Relaxed crystal structures

CsNaS3 (Cmc21), relaxed in r2SCAN+rVV10:
{"group": "Cmc2_1", "cell": {"a": 7.095, "b": 11.798, "c": 7.34}, "sites": [["Na", "4a", 0, 0.1669, 0], ["Cs", "4a", 0, 0.4251, 0.1988], ["S", "4a", 0, 0.2849, 0.6347], ["S", "8b", 0.2372, 0.3238, 0.7939]]}

CsNaS3 (Cmc21), relaxed in r2SCAN+rVV10:
{"group": "Cmc2_1", "cell": {"a": 7.38, "b": 8.937, "c": 9.03}, "sites": [["Cs", "4a", 0, 0.072, 0], ["Na", "4a", 0, 0.3928, 0.3429], ["S", "4a", 0, 0.2842, 0.6777], ["S", "8b", 0.226, 0.3472, 0.8008]]}

Na2S3 (Cmcm), relaxed in r2SCAN+rVV10:
{"group": "Cmcm", "cell": {"a": 8.283, "b": 7.502, "c": 8.355}, "sites": [["Na", "8e", 0.2407, 0, 0], ["S", "4c", 0, 0.1057, 0.25], ["S", "8f", 0, 0.2648, 0.0457]]}

Li2S3 (Cmcm), relaxed in r2SCAN+rVV10:
{"group": "Cmcm", "cell": {"a": 7.347, "b": 6.263, "c": 9.131}, "sites": [["Li", "8e", 0.2302, 0, 0], ["S", "4c", 0, 0.0772, 0.25], ["S", "8f", 0, 0.2773, 0.0671]]}

RbNaS3 (Cmc21), relaxed in r2SCAN+rVV10:
{"group": "Cmc2_1", "cell": {"a": 7.244, "b": 8.908, "c": 8.353}, "sites": [["Rb", "4a", 0, 0.0695, 0], ["Na", "4a", 0, 0.4063, 0.3266], ["S", "4a", 0, 0.2853, 0.6656], ["S", "8b", 0.2313, 0.3331, 0.8054]]}

CsKS3 (Cmc21), relaxed in r2SCAN+rVV10:
{"group": "Cmc2_1", "cell": {"a": 7.742, "b": 10.087, "c": 7.63}, "sites": [["Cs", "4a", 0, 0.0582, 0], ["K", "4a", 0, 0.3945, 0.2212], ["S", "4a", 0, 0.2941, 0.675], ["S", "8b", 0.2138, 0.3351, 0.8325]]}

FrKS3 (Cmc21), relaxed in r2SCAN+rVV10:
{"group": "Cmc2_1", "cell": {"a": 7.844, "b": 10.165, "c": 7.758}, "sites": [["Fr", "4a", 0, 0.0554, 0], ["K", "4a", 0, 0.3947, 0.2192], ["S", "4a", 0, 0.2952, 0.6736], ["S", "8b", 0.2109, 0.3352, 0.8287]]}

CsRbS3 (Cmc21), relaxed in r2SCAN+rVV10:
{"group": "Cmc2_1", "cell": {"a": 7.723, "b": 10.419, "c": 7.769}, "sites": [["Cs", "4a", 0, 0.0613, 0], ["Rb", "4a", 0, 0.3955, 0.2213], ["S", "4a", 0, 0.292, 0.6824], ["S", "8b", 0.2155, 0.3339, 0.8345]]}

CsKS3 (Pnma), relaxed in r2SCAN+rVV10:
{"group": "Pnma", "cell": {"a": 6.84, "b": 7.366, "c": 12.09}, "sites": [["Cs", "4c", 0.1594, 0.25, 0.8672], ["K", "4c", 0.1619, 0.25, 0.4086], ["S", "4c", 0.1223, 0.25, 0.1525], ["S", "8d", 0.2807, 0.0153, 0.118]]}

CsKS3 (Cmc21), relaxed in r2SCAN+rVV10:
{"group": "Cmc2_1", "cell": {"a": 7.169, "b": 11.203, "c": 7.65}, "sites": [["K", "4a", 0, 0.1003, 0], ["Cs", "4a", 0, 0.3967, 0.2384], ["S", "4a", 0, 0.3032, 0.704], ["S", "8b", 0.2391, 0.3471, 0.848]]}
